Relaxed point defects in SbNbO4 (Pna21)

Each is one defect in a periodic cell, named by the atoms that it adds and removes. Nearby atoms may have rearranged, and its site needn't be the most stable one. Unless it was free, the lattice is the bulk crystal's, which may come from another functional.

O in place of one Sb atom (Nb16O65Sb15, charge -2, atomic moments summing to 0.8 μB), loosely relaxed in r2SCAN:
96
Lattice="-11.1338 0 0 -5.5669 9.8597 0 0 0 -11.9161" pbc="T T T"
Sb -5.639 5.229 -11.858
Sb -8.388 2.212 -11.807
O -3.836 5.772 -10.755
O -9.366 0.848 -10.678
O -0.965 1.647 -10.671
O -9.362 5.753 -10.695
O -12.11 6.589 -10.7
O -6.565 6.591 -10.708
O -3.72 0.865 -10.647
O -6.758 1.716 -10.639
O -4.784 3.527 -9.508
O -10.317 3.523 -9.369
O -13.132 3.883 -9.435
O -10.304 8.407 -9.351
O -15.887 8.479 -9.377
O -7.558 8.812 -9.409
O -7.531 3.964 -9.342
O -13.11 8.841 -9.332
Nb -3.419 0.104 -8.959
Nb -6.176 2.388 -9
Nb -3.412 5.022 -8.977
Nb -8.945 0.105 -8.912
Nb -11.757 2.419 -8.927
Nb -8.97 5.033 -8.916
Nb -11.747 7.338 -8.94
Nb -6.175 7.376 -8.941
O -5.171 0.953 -8.175
O -5.19 5.902 -8.225
O -13.539 6.429 -8.205
O -10.739 0.97 -8.123
O -2.369 1.508 -8.132
O -7.983 1.57 -8.112
O -10.759 5.883 -8.141
O -7.975 6.501 -8.113
O -11.958 3.31 -6.99
O -6.376 3.263 -6.987
O -9.153 4.134 -6.967
O -3.623 4.078 -7.037
O -6.351 8.243 -6.98
O -11.945 8.206 -6.941
O -14.714 9.106 -6.948
O -9.165 9.07 -6.944
Sb -8.097 7.632 -6.058
Sb -8.11 2.686 -6.038
Sb -2.599 2.703 -5.981
Sb -10.922 4.701 -5.984
Sb -16.468 9.702 -6.006
Sb -10.942 9.651 -5.967
Sb -5.336 4.636 -5.945
Sb -13.694 7.69 -5.894
O -4.506 3.24 -4.767
O -7.289 4.091 -4.758
O -12.931 4.178 -4.791
O -10.183 3.289 -4.735
O -15.661 8.284 -4.743
O -10.143 8.306 -4.675
O -12.885 9.049 -4.674
O -7.31 9.033 -4.738
O -9.087 5.926 -3.636
O -9.271 1.018 -3.532
O -3.564 1.015 -3.541
O -6.361 1.341 -3.474
O -0.881 1.485 -3.451
O -3.602 6.038 -3.512
O -11.931 6.413 -3.523
O -6.39 6.418 -3.501
Nb -10.318 7.226 -3.1
Nb -13.316 4.915 -3.026
Nb -4.969 7.478 -3.013
Nb -7.716 9.764 -2.986
Nb -7.832 0.076 -2.883
Nb -4.896 2.379 -2.899
Nb -10.586 2.558 -2.944
Nb -7.59 4.763 -2.933
O -8.767 3.468 -2.311
O -3.15 3.492 -2.301
O -5.924 3.972 -2.317
O -11.546 4.064 -2.238
O -8.739 8.328 -2.229
O -5.941 8.96 -2.242
O -14.289 8.32 -2.144
O -11.554 8.764 -2.013
O -7.761 0.876 -1.152
O -4.685 1.733 -1.123
O -7.491 5.752 -1.057
O -13.083 5.864 -1.081
O -10.227 6.423 -1.118
O -4.742 6.64 -1.059
O -1.997 0.797 -1.022
O -10.405 1.74 -1.047
O -11.72 8.562 -0.707
Sb -14.092 7.363 -0.183
Sb -0.205 0.303 -0.058
Sb -8.567 7.133 -0.062
Sb -3.085 2.205 -0.038
Sb -11.395 5.171 -0.048

Nb in place of one O atom (Nb17O63Sb16, charge +1), loosely relaxed in r2SCAN:
96
Lattice="-11.1338 0 0 -5.5669 9.8597 0 0 0 -11.9161" pbc="T T T"
O -9.241 5.762 -10.851
O -9.34 0.844 -10.691
O -3.789 0.831 -10.675
O -1.028 1.617 -10.695
O -3.816 5.753 -10.688
O -12.104 6.59 -10.741
O -6.541 6.598 -10.719
O -6.569 1.684 -10.647
O -10.301 3.368 -9.527
O -13.094 8.848 -9.492
O -4.739 3.51 -9.387
O -13.078 3.931 -9.42
O -15.85 8.391 -9.376
O -10.306 8.416 -9.373
O -7.51 8.849 -9.42
Nb -9.298 4.951 -9.135
Nb -3.405 0.035 -8.972
Nb -8.982 0.081 -8.969
O -7.55 3.956 -8.996
Nb -3.383 4.985 -8.961
Nb -6.187 7.328 -8.954
Nb -11.839 7.388 -9.028
Nb -11.809 2.32 -8.93
Nb -6.164 2.404 -8.92
O -10.867 5.804 -8.263
O -8.053 6.477 -8.303
O -10.733 0.91 -8.191
O -2.376 1.527 -8.167
O -13.58 6.5 -8.189
O -5.17 0.957 -8.121
O -7.915 1.437 -8.07
O -5.323 5.827 -8.058
O -11.777 3.291 -7.024
O -3.449 4.084 -6.976
Nb -7.65 4.957 -7.03
O -11.93 8.215 -7.005
O -6.398 8.244 -6.99
O -14.703 9.021 -6.985
O -9.14 9.074 -6.969
O -6.23 3.273 -6.848
Sb -10.569 4.851 -6.147
Sb -8.121 2.446 -6.048
Sb -2.32 2.665 -6.018
Sb -13.648 7.585 -6.026
Sb -16.435 9.611 -6.01
Sb -10.906 9.659 -6.029
Sb -8.145 7.721 -5.897
Sb -5.01 4.713 -5.839
O -7.51 4.242 -4.874
O -10.133 3.271 -4.758
O -10.047 8.198 -4.783
O -4.514 3.173 -4.692
O -12.989 4.074 -4.671
O -15.686 8.224 -4.728
O -12.897 8.987 -4.71
O -7.321 9.056 -4.708
O -3.659 5.937 -3.459
O -9.208 5.988 -3.455
O -6.426 6.405 -3.487
O -9.214 1.005 -3.399
O -3.637 0.988 -3.403
O -6.429 1.421 -3.403
O -0.854 1.46 -3.445
O -12.02 6.408 -3.415
Nb -10.543 2.567 -3.049
Nb -13.357 4.831 -2.989
Nb -7.777 4.863 -3.042
Nb -10.583 7.473 -3.004
Nb -4.99 7.467 -2.995
Nb -13.341 9.766 -2.988
Nb -4.994 2.507 -2.943
Nb -7.759 9.812 -2.937
O -5.996 4.008 -2.296
O -8.747 3.407 -2.202
O -11.529 4.036 -2.191
O -14.305 8.306 -2.159
O -8.735 8.321 -2.2
O -11.521 8.949 -2.169
O -5.955 8.931 -2.17
O -3.208 3.394 -2.126
O -7.533 5.801 -1.096
O -10.352 6.611 -1.077
O -7.583 0.83 -1.006
O -2.006 0.819 -1.011
O -10.37 1.683 -1.018
O -4.801 1.664 -0.986
O -13.153 5.747 -1.023
O -4.777 6.579 -1.036
Sb -11.399 5.139 -0.169
Sb -8.575 7.247 -0.166
Sb -0.246 0.219 -0.068
Sb -8.645 2.284 -0.104
Sb -5.837 5.186 -0.058
Sb -14.189 7.192 -0.076
Sb -5.863 0.23 -0.044
Sb -3.045 2.267 -0.044

Nb in place of one O atom (Nb17O63Sb16, charge +3), loosely relaxed in r2SCAN:
96
Lattice="-11.1338 0 0 -5.5669 9.8597 0 0 0 -11.9161" pbc="T T T"
O -9.245 5.758 -10.875
O -9.324 0.849 -10.687
O -3.773 0.833 -10.672
O -0.999 1.632 -10.721
O -6.595 1.724 -10.668
O -3.83 5.742 -10.706
O -6.528 6.548 -10.673
O -12.122 6.576 -10.725
O -10.262 3.427 -9.49
O -13.083 8.873 -9.481
O -4.78 3.547 -9.396
O -13.076 3.93 -9.428
O -10.305 8.405 -9.375
O -7.513 8.814 -9.395
O -15.851 8.369 -9.348
Nb -9.295 5.047 -9.171
Nb -9.03 0.046 -8.986
Nb -3.392 0.034 -8.966
Nb -11.803 2.329 -8.979
Nb -3.383 4.983 -8.974
Nb -11.849 7.409 -9.029
Nb -6.155 2.38 -8.941
Nb -6.208 7.302 -8.922
O -7.609 3.989 -8.799
O -10.729 0.935 -8.211
O -5.171 0.969 -8.178
O -2.347 1.527 -8.173
O -10.809 5.829 -8.23
O -8.052 6.433 -8.225
O -13.603 6.496 -8.206
O -7.924 1.451 -8.06
O -5.372 5.78 -8.012
O -11.753 3.296 -7.031
O -3.38 4.057 -6.968
O -11.946 8.202 -6.997
O -6.414 8.208 -6.962
O -14.713 9.052 -6.974
O -9.164 9.114 -6.966
Nb -7.504 4.886 -6.921
O -6.166 3.208 -6.801
Sb -8.004 2.283 -6.15
Sb -10.582 4.72 -6.141
Sb -2.267 2.614 -5.988
Sb -13.673 7.612 -6.016
Sb -16.468 9.604 -5.993
Sb -10.949 9.645 -5.992
Sb -8.192 7.753 -5.899
Sb -4.819 4.68 -5.757
O -7.561 4.503 -4.969
O -10.146 3.225 -4.772
O -10.083 8.241 -4.754
O -4.387 3.11 -4.695
O -12.913 4.095 -4.703
O -15.672 8.239 -4.722
O -12.881 8.994 -4.711
O -7.317 9.056 -4.704
O -6.434 1.418 -3.453
O -3.698 5.885 -3.535
O -6.444 6.455 -3.469
O -3.664 0.945 -3.402
O -9.237 0.991 -3.4
O -0.885 1.47 -3.44
O -9.259 6.005 -3.427
O -12.066 6.438 -3.42
Nb -10.555 2.559 -3.049
Nb -13.365 4.819 -3.006
Nb -7.811 4.93 -3.007
Nb -10.635 7.497 -2.997
Nb -4.988 7.475 -2.989
Nb -13.359 9.774 -2.981
Nb -5.006 2.48 -2.929
Nb -7.769 9.813 -2.944
O -6.006 4.007 -2.422
O -8.748 3.43 -2.244
O -3.196 3.39 -2.153
O -11.527 4.047 -2.199
O -14.292 8.286 -2.172
O -8.743 8.308 -2.18
O -5.946 8.947 -2.157
O -11.536 8.976 -2.136
O -7.537 5.807 -1.105
O -10.382 6.626 -1.073
O -2.013 0.803 -1.01
O -7.593 0.851 -1.024
O -10.374 1.674 -1.037
O -4.809 1.676 -0.995
O -13.167 5.744 -1.044
O -4.772 6.588 -1.043
Sb -11.426 5.124 -0.198
Sb -8.604 7.288 -0.238
Sb -5.882 0.238 -0.054
Sb -0.25 0.191 -0.116
Sb -8.664 2.29 -0.107
Sb -14.176 7.195 -0.08
Sb -3.036 2.259 -0.042
Sb -5.804 5.197 -0.039

Nb in place of one O atom (Nb17O63Sb16, charge +5), loosely relaxed in r2SCAN:
96
Lattice="-11.1338 0 0 -5.5669 9.8597 0 0 0 -11.9161" pbc="T T T"
Sb -14.137 7.117 -11.913
Sb -5.757 0.311 -11.82
O -0.977 1.677 -10.808
O -12.191 6.558 -10.754
O -9.404 0.781 -10.723
O -3.802 0.856 -10.725
O -9.41 5.654 -10.717
O -3.809 5.706 -10.709
O -6.59 6.518 -10.712
O -6.628 1.639 -10.592
O -13.015 8.87 -9.607
O -10.305 8.382 -9.535
O -7.607 8.737 -9.524
O -4.689 3.411 -9.381
O -4.864 8.504 -9.413
O -7.511 3.863 -9.274
O -13.057 4.01 -9.346
Nb -12.005 2.488 -9.079
Nb -14.517 9.715 -9.095
Nb -3.442 0.011 -8.989
O -10.194 3.187 -9.048
Nb -11.719 7.301 -8.978
Nb -6.299 7.317 -8.989
Nb -8.972 4.99 -8.904
Nb -3.495 5.124 -8.865
Nb -6.132 2.468 -8.831
O -10.807 5.839 -8.272
O -13.59 6.558 -8.263
O -5.194 0.837 -8.197
O -2.227 1.344 -8.235
O -5.224 5.863 -8.223
O -8.004 6.445 -8.174
O -8.374 1.464 -8.066
Nb -9.819 2.359 -7.086
O -11.974 8.238 -7.061
O -14.827 9.011 -7.065
O -9.161 8.976 -7.059
O -3.573 4.187 -6.965
O -9.252 4.26 -6.984
O -6.426 8.156 -7.021
O -11.808 3.255 -6.928
O -6.23 3.027 -6.846
Sb -10.863 9.644 -6.13
Sb -5.418 4.63 -5.969
Sb -8.155 7.579 -5.989
Sb -13.724 7.709 -5.987
Sb -5.469 9.551 -5.987
Sb -2.642 2.771 -5.868
Sb -11.008 4.823 -5.811
Sb -7.666 2.141 -5.119
O -10.184 3.149 -4.922
O -12.865 4.19 -4.774
O -10.103 8.223 -4.796
O -12.979 9.14 -4.765
O -7.282 9.084 -4.841
O -4.421 3.369 -4.693
O -15.735 8.312 -4.723
O -7.284 3.992 -4.591
O -6.318 1.549 -3.762
O -8.858 1.305 -3.583
O -9.22 5.932 -3.578
O -3.585 1.053 -3.478
O -11.86 1.321 -3.529
O -3.604 6.034 -3.504
O -11.953 6.398 -3.501
O -6.441 6.383 -3.517
Nb -10.475 7.464 -3.055
Nb -10.53 2.498 -3.002
Nb -13.317 4.977 -2.976
Nb -5.037 7.434 -2.972
Nb -7.765 9.794 -3.011
Nb -4.873 2.603 -2.889
Nb -7.81 4.904 -2.909
Nb -13.225 9.701 -2.881
O -11.518 3.953 -2.35
O -8.723 8.312 -2.269
O -11.5 8.972 -2.323
O -8.803 3.492 -2.154
O -3.161 3.457 -2.235
O -5.958 3.986 -2.211
O -14.374 8.428 -2.235
O -5.989 8.893 -2.17
O -1.976 0.826 -1.101
O -7.473 0.884 -1.052
O -10.276 1.546 -1.14
O -13.1 5.754 -1.076
O -4.756 6.54 -1.064
O -10.325 6.572 -1.071
O -4.748 1.705 -1.031
O -7.534 5.758 -1.043
Sb -0.238 0.153 -0.154
Sb -2.967 2.257 -0.071
Sb -5.786 5.119 -0.06
Sb -11.337 5.169 -0.051
Sb -8.595 2.213 -0.032
Sb -8.615 7.14 -0.027

Nb in place of one O atom (Nb17O63Sb16, charge +7), loosely relaxed in r2SCAN:
96
Lattice="-11.1338 0 0 -5.5669 9.8597 0 0 0 -11.9161" pbc="T T T"
Sb -11.229 0.294 -11.901
Sb -2.924 2.239 -11.911
Sb -8.375 2.253 -11.869
Sb -5.729 0.261 -11.831
Sb -5.73 5.216 -11.832
Sb -14.084 7.143 -11.84
O -9.346 5.752 -10.868
O -12.206 6.6 -10.784
O -3.837 0.827 -10.742
O -9.337 0.874 -10.745
O -6.649 1.658 -10.69
O -1.003 1.726 -10.724
O -3.838 5.706 -10.713
O -6.597 6.623 -10.647
O -10.325 8.289 -9.572
O -7.647 3.838 -9.498
O -15.861 8.551 -9.507
O -12.999 8.888 -9.497
O -7.521 8.929 -9.467
O -4.823 3.487 -9.378
O -13.109 3.986 -9.433
Nb -8.83 5.224 -9.056
Nb -6.188 7.517 -8.957
Nb -9.185 9.689 -9.038
Nb -14.461 9.838 -9.001
Nb -12.331 2.371 -8.875
Nb -11.842 7.184 -8.889
Nb -6.248 2.449 -8.783
Nb -3.601 5.016 -8.818
O -10.751 5.679 -8.567
O -10.637 1.345 -8.371
O -5.326 0.843 -8.312
O -13.558 6.453 -8.297
O -2.613 1.475 -8.186
O -5.188 6.003 -8.227
O -7.928 6.548 -8.182
O -8.159 1.609 -8.065
O -9.18 4.049 -7.376
O -11.695 3.187 -7.064
O -9.207 8.999 -7.073
Nb -9.747 2.372 -6.964
O -11.931 8.088 -7.04
O -6.427 8.266 -6.995
O -14.789 9.182 -7.049
O -6.233 3.092 -6.86
O -3.637 4.197 -6.949
Sb -10.962 9.573 -6.116
Sb -8.185 7.617 -5.968
Sb -5.539 4.74 -5.909
Sb -13.906 7.759 -5.923
Sb -5.591 9.628 -5.769
Sb -2.959 2.702 -5.728
Sb -11.271 4.785 -5.676
Sb -7.573 2.158 -5.108
O -10.196 3.181 -4.99
O -12.941 4.081 -4.784
O -10.095 8.268 -4.814
O -12.956 9.103 -4.774
O -7.328 9.057 -4.774
O -4.518 3.454 -4.669
O -15.694 8.331 -4.705
O -7.245 4.029 -4.639
O -6.239 1.499 -3.818
O -11.748 6.156 -3.728
O -11.694 1.187 -3.605
O -3.42 1.241 -3.574
O -8.79 1.357 -3.631
O -9.013 6.131 -3.645
O -14.557 6.173 -3.569
O -6.231 6.246 -3.648
Nb -10.456 7.425 -3.096
Nb -2.156 0.019 -2.925
Nb -10.49 2.468 -2.922
Nb -13.304 5.009 -2.904
Nb -7.731 4.985 -2.896
Nb -5.004 7.41 -2.901
Nb -13.228 9.715 -2.872
Nb -4.891 2.579 -2.795
O -11.6 3.853 -2.367
O -11.561 8.851 -2.368
O -8.861 3.624 -2.314
O -8.81 8.447 -2.26
O -3.261 3.579 -2.228
O -6.045 3.888 -2.181
O -14.428 8.522 -2.21
O -6.073 8.779 -2.201
O -7.394 0.9 -1.105
O -1.886 0.893 -1.078
O -10.217 1.605 -1.137
O -4.681 1.607 -1.067
O -13.015 5.858 -1.123
O -7.446 5.901 -1.104
O -4.685 6.516 -1.071
O -10.277 6.591 -1.148
Sb -8.566 7.279 -0.163
Sb -11.259 5.229 -0.032

Nb in place of one O atom (Nb17O63Sb16, charge -1, atomic moments summing to 1.7 μB), loosely relaxed in r2SCAN:
96
Lattice="-11.1338 0 0 -5.5669 9.8597 0 0 0 -11.9161" pbc="T T T"
Sb -8.528 7.126 -11.882
O -6.476 1.618 -10.784
O -12.16 6.601 -10.831
O -3.615 0.759 -10.738
O -9.369 0.874 -10.747
O -12.072 1.744 -10.719
O -3.766 5.787 -10.721
O -9.294 5.774 -10.619
O -6.616 6.511 -10.646
O -10.356 8.432 -9.552
O -4.767 8.422 -9.553
O -4.618 3.472 -9.487
O -7.448 3.864 -9.45
O -13.163 8.849 -9.526
O -13.029 3.958 -9.417
O -7.707 8.502 -9.245
Nb -6.128 2.43 -9.088
O -10.19 3.405 -9.141
Nb -11.838 7.417 -9.142
Nb -3.464 0.046 -8.958
Nb -9.011 0.147 -8.985
Nb -3.405 5.001 -8.992
Nb -6.117 7.373 -8.952
Nb -11.824 2.424 -8.883
Nb -8.99 4.873 -8.927
O -10.863 5.906 -8.285
O -10.735 0.877 -8.198
O -5.132 0.906 -8.225
O -2.316 1.39 -8.216
O -7.88 1.492 -8.208
O -5.196 5.856 -8.163
O -13.581 6.555 -8.212
O -8.117 5.714 -7.442
O -6.194 3.185 -7.057
O -11.97 8.255 -7.076
O -14.749 9.019 -7.083
O -11.998 3.317 -6.991
O -3.535 4.153 -6.994
O -6.42 8.169 -6.966
O -9.229 9.038 -6.984
Sb -11.457 5.265 -6.389
Sb -7.961 2.47 -6.224
Sb -13.664 7.478 -6.191
Sb -5.317 4.697 -6.065
Sb -16.447 9.647 -6.076
Sb -11.017 9.681 -6.029
Sb -2.554 2.708 -5.941
Sb -8.191 7.805 -5.845
Nb -8.882 5.028 -5.512
O -4.476 3.303 -4.753
O -12.882 8.974 -4.784
O -7.348 9.201 -4.763
O -7.123 3.93 -4.749
O -12.901 4.062 -4.686
O -15.791 8.266 -4.732
O -10.119 8.331 -4.726
O -9.928 3.482 -4.569
O -11.885 1.5 -3.538
O -9.225 5.953 -3.532
O -3.627 5.958 -3.466
O -11.987 6.4 -3.458
O -9.144 1.03 -3.448
O -3.528 1.139 -3.444
O -6.336 1.383 -3.446
O -6.404 6.362 -3.435
Nb -13.308 9.751 -3.069
Nb -4.943 2.53 -3.023
Nb -10.475 2.597 -3.031
Nb -7.64 4.821 -3.003
Nb -13.341 4.858 -2.988
Nb -10.525 7.438 -3.012
Nb -4.952 7.499 -3.019
Nb -2.129 0.001 -2.924
O -8.733 8.408 -2.289
O -3.18 3.437 -2.152
O -14.307 8.308 -2.227
O -11.531 8.903 -2.166
O -5.949 8.947 -2.227
O -8.665 3.395 -2.112
O -5.891 3.984 -2.136
O -11.52 4.052 -2.137
O -7.543 0.806 -1.077
O -1.91 0.919 -1.057
O -4.725 1.605 -1.059
O -13.131 5.759 -1.061
O -10.271 6.546 -1.052
O -10.292 1.717 -1.046
O -7.525 5.728 -1.003
O -4.785 6.598 -1.019
Sb -5.81 0.153 -0.18
Sb -8.53 2.312 -0.165
Sb -11.385 5.105 -0.188
Sb -3.026 2.264 -0.053
Sb -5.785 5.129 -0.066
Sb -14.165 7.205 -0.092
Sb -11.294 0.332 -0.004

Nb in place of one O atom (Nb17O63Sb16, charge -3), loosely relaxed in r2SCAN:
96
Lattice="-11.1338 0 0 -5.5669 9.8597 0 0 0 -11.9161" pbc="T T T"
Sb -11.229 5.158 -11.831
Sb -8.578 7.041 -11.817
O -3.75 0.864 -10.753
O -6.54 1.716 -10.763
O -12.14 6.639 -10.773
O -9.376 0.859 -10.722
O -12.056 1.769 -10.706
O -9.438 5.671 -10.694
O -3.793 5.779 -10.69
O -6.611 6.522 -10.736
O -4.663 3.508 -9.468
O -15.87 8.426 -9.487
O -10.245 8.425 -9.54
O -13.102 8.905 -9.542
O -7.457 8.937 -9.543
O -13.036 4.018 -9.427
O -10.218 3.504 -9.06
O -7.453 3.964 -9.073
Nb -11.761 7.505 -9.081
Nb -9.048 0.071 -9
Nb -3.351 0.128 -9.022
Nb -6.115 2.462 -9.021
Nb -6.202 7.324 -9.027
Nb -11.749 2.478 -8.875
Nb -3.377 5.044 -8.917
O -5.174 0.906 -8.296
Nb -8.95 4.941 -8.347
O -10.877 5.956 -8.262
O -8.009 6.75 -8.256
O -10.764 0.931 -8.201
O -7.943 1.494 -8.209
O -2.386 1.545 -8.212
O -5.231 5.895 -8.2
O -13.579 6.589 -8.233
O -6.354 8.236 -7.056
O -11.963 8.295 -7.077
O -9.164 9.014 -7.055
O -12.046 3.36 -7.003
O -3.586 4.222 -7.016
O -14.734 9.075 -7.032
O -6.121 3.011 -6.937
Sb -7.996 2.384 -6.302
Sb -11.429 5.275 -6.339
Sb -8.113 7.493 -6.234
Sb -13.672 7.551 -6.119
Sb -2.641 2.788 -5.975
Sb -5.595 4.734 -6.014
Sb -16.487 9.624 -6.02
Sb -10.878 9.644 -6.037
Nb -8.875 4.858 -5.537
O -10.209 8.245 -4.751
O -4.643 8.217 -4.751
O -12.912 8.957 -4.762
O -7.411 8.961 -4.832
O -4.496 3.325 -4.717
O -12.937 4.082 -4.685
O -9.969 3.33 -4.606
O -7.111 3.864 -4.605
O -0.767 1.361 -3.598
O -9.142 5.93 -3.554
O -3.545 1.07 -3.484
O -9.137 0.97 -3.432
O -6.328 1.351 -3.443
O -3.566 5.96 -3.417
O -11.927 6.325 -3.434
O -6.355 6.291 -3.446
Nb -7.697 9.739 -3.086
Nb -10.516 2.507 -3.043
Nb -4.924 2.505 -3.046
Nb -10.481 7.443 -3.006
Nb -4.943 7.436 -3.01
Nb -13.286 9.726 -3.027
Nb -7.652 4.773 -2.924
Nb -13.26 4.851 -2.926
O -8.744 8.356 -2.291
O -11.547 3.905 -2.186
O -14.308 8.303 -2.203
O -11.52 8.86 -2.166
O -5.975 8.881 -2.247
O -8.703 3.348 -2.12
O -3.177 3.387 -2.149
O -5.897 3.96 -2.091
O -1.945 0.879 -1.074
O -10.313 1.63 -1.05
O -4.738 1.62 -1.063
O -10.279 6.505 -1.064
O -7.544 0.824 -1.045
O -13.106 5.715 -1.005
O -7.526 5.677 -1.005
O -4.774 6.548 -1.029
Sb -3.014 2.308 -0.151
Sb -5.805 0.242 -0.079
Sb -8.599 2.285 -0.134
Sb -5.767 5.081 -0.088
Sb -14.142 7.144 -0.076
Sb -0.265 0.299 -0.003

Nb in place of one O atom (Nb17O63Sb16, charge +2, atomic moments summing to 0.8 μB), loosely relaxed in r2SCAN:
96
Lattice="-11.1338 0 0 -5.5669 9.8597 0 0 0 -11.9161" pbc="T T T"
O -9.244 5.761 -10.878
O -3.788 0.834 -10.673
O -9.335 0.855 -10.685
O -1.013 1.618 -10.708
O -3.817 5.749 -10.694
O -12.103 6.578 -10.733
O -6.539 6.587 -10.709
O -6.581 1.699 -10.643
O -10.304 3.411 -9.524
O -13.094 8.858 -9.489
O -4.772 3.528 -9.377
O -13.087 3.925 -9.426
O -15.85 8.395 -9.364
O -10.311 8.408 -9.371
O -7.513 8.84 -9.419
Nb -9.307 5.002 -9.171
Nb -3.403 0.031 -8.974
Nb -8.992 0.087 -8.966
Nb -11.817 2.319 -8.955
Nb -3.391 4.982 -8.969
Nb -6.186 7.327 -8.953
Nb -11.855 7.398 -9.03
Nb -6.168 2.386 -8.908
O -7.607 3.965 -8.896
O -8.058 6.461 -8.286
O -10.732 0.93 -8.199
O -2.367 1.526 -8.174
O -10.837 5.811 -8.246
O -13.587 6.493 -8.196
O -5.172 0.959 -8.138
O -7.92 1.443 -8.049
O -5.354 5.814 -8.047
O -11.773 3.291 -7.026
O -3.424 4.071 -6.969
Nb -7.606 4.93 -6.997
O -11.939 8.21 -7
O -6.412 8.233 -6.982
O -14.712 9.032 -6.983
O -9.153 9.089 -6.969
O -6.194 3.257 -6.83
Sb -10.584 4.766 -6.165
Sb -8.093 2.444 -6.029
Sb -2.311 2.645 -6
Sb -13.664 7.598 -6.02
Sb -16.448 9.607 -6.006
Sb -10.929 9.657 -6.016
Sb -8.164 7.74 -5.896
Sb -4.956 4.675 -5.814
O -7.486 4.292 -4.89
O -10.113 3.233 -4.772
O -10.055 8.213 -4.779
O -4.452 3.145 -4.686
O -12.942 4.078 -4.689
O -15.682 8.229 -4.726
O -12.893 8.994 -4.71
O -7.32 9.057 -4.705
O -3.665 5.921 -3.481
O -9.216 5.991 -3.454
O -6.428 6.418 -3.486
O -9.217 1.002 -3.396
O -3.645 0.973 -3.391
O -6.431 1.429 -3.419
O -0.861 1.464 -3.439
O -12.029 6.412 -3.429
Nb -10.544 2.559 -3.044
Nb -13.359 4.825 -3
Nb -7.782 4.883 -3.034
Nb -10.6 7.477 -3.006
Nb -4.988 7.468 -2.995
Nb -13.344 9.766 -2.982
Nb -4.999 2.5 -2.929
Nb -7.761 9.811 -2.935
O -5.987 4.012 -2.312
O -8.742 3.414 -2.214
O -11.52 4.043 -2.2
O -14.302 8.301 -2.162
O -8.736 8.31 -2.195
O -5.952 8.933 -2.166
O -11.524 8.956 -2.167
O -3.193 3.39 -2.133
O -7.533 5.808 -1.105
O -10.361 6.617 -1.084
O -7.582 0.838 -1.01
O -2.007 0.807 -1.008
O -10.369 1.682 -1.027
O -4.803 1.671 -0.985
O -13.155 5.748 -1.04
O -4.774 6.58 -1.041
Sb -11.409 5.133 -0.194
Sb -8.583 7.272 -0.207
Sb -0.238 0.206 -0.087
Sb -8.647 2.289 -0.109
Sb -5.832 5.19 -0.059
Sb -14.187 7.19 -0.081
Sb -5.869 0.239 -0.038
Sb -3.04 2.265 -0.047

Nb in place of one O atom (Nb17O63Sb16, charge +4, atomic moments summing to 0.8 μB), loosely relaxed in r2SCAN:
96
Lattice="-11.1338 0 0 -5.5669 9.8597 0 0 0 -11.9161" pbc="T T T"
Sb -14.126 7.096 -11.795
O -9.266 5.643 -10.875
O -9.381 0.79 -10.733
O -3.773 0.805 -10.681
O -6.637 1.621 -10.75
O -1.009 1.667 -10.651
O -12.158 6.549 -10.728
O -6.61 6.574 -10.691
O -3.812 5.72 -10.606
O -4.737 8.34 -9.461
O -13.091 8.801 -9.495
O -4.668 3.393 -9.402
O -13.022 3.957 -9.357
O -10.316 8.396 -9.446
O -10.236 3.378 -9.305
O -7.58 8.742 -9.335
Nb -9.145 4.91 -9.171
O -7.394 3.978 -9.124
Nb -3.472 0.021 -8.965
Nb -6.137 2.331 -9.034
Nb -11.751 7.298 -8.973
Nb -6.218 7.367 -8.987
Nb -14.539 9.836 -9.001
Nb -11.829 2.282 -8.849
Nb -3.361 4.913 -8.84
O -10.657 5.851 -8.297
O -10.76 0.873 -8.198
O -5.218 0.861 -8.187
O -8.011 1.456 -8.208
O -2.429 1.517 -8.16
O -5.393 5.752 -8.121
O -13.527 6.488 -8.129
O -7.997 6.196 -8.007
O -6.362 2.975 -6.971
O -3.496 4.179 -6.961
Nb -6.909 4.851 -7.028
O -11.9 8.231 -7.044
O -14.738 8.968 -7.032
O -9.182 9.114 -6.962
O -11.982 3.165 -6.901
O -6.409 8.128 -6.942
Sb -8.36 2.527 -6.391
Sb -13.612 7.587 -6.109
Sb -10.951 9.734 -6.056
Sb -2.691 2.637 -6.05
Sb -16.478 9.543 -5.977
Sb -11.291 4.683 -5.753
Sb -8.248 7.744 -5.837
Sb -4.724 5.426 -5.173
O -7.48 4.448 -5.101
O -12.92 9.053 -4.791
O -10.242 3.393 -4.708
O -12.947 4.094 -4.733
O -15.716 8.194 -4.683
O -10.136 8.319 -4.74
O -7.363 9.098 -4.67
O -4.544 3.533 -4.567
O -6.056 6.157 -3.675
O -11.9 6.291 -3.558
O -9.223 1.046 -3.5
O -3.662 1.094 -3.507
O -6.435 1.464 -3.517
O -3.532 5.936 -3.506
O -9.067 6.169 -3.5
O -0.853 1.47 -3.396
Nb -7.728 4.925 -3.152
Nb -13.312 9.843 -3.095
Nb -10.502 2.519 -2.988
Nb -10.586 7.484 -3.03
Nb -2.259 0.049 -2.946
Nb -5.036 2.561 -2.949
Nb -13.277 4.789 -2.834
Nb -4.891 7.601 -2.828
O -8.719 3.505 -2.381
O -14.332 8.368 -2.251
O -11.514 4.008 -2.154
O -6.048 3.973 -2.196
O -11.584 8.935 -2.21
O -6.071 8.868 -2.182
O -3.201 3.401 -2.132
O -8.825 8.436 -2.121
O -7.48 5.921 -1.22
O -7.576 0.814 -1.084
O -10.352 6.586 -1.091
O -1.998 0.881 -1.006
O -4.794 1.636 -1.036
O -10.329 1.685 -1.031
O -13.107 5.738 -1.023
O -4.728 6.56 -1.009
Sb -8.599 7.295 -0.259
Sb -5.863 0.154 -0.17
Sb -11.34 5.121 -0.108
Sb -5.876 5.194 -0.084
Sb -0.245 0.287 -0.006
Sb -8.566 2.202 -0.035
Sb -3.085 2.264 -0.01
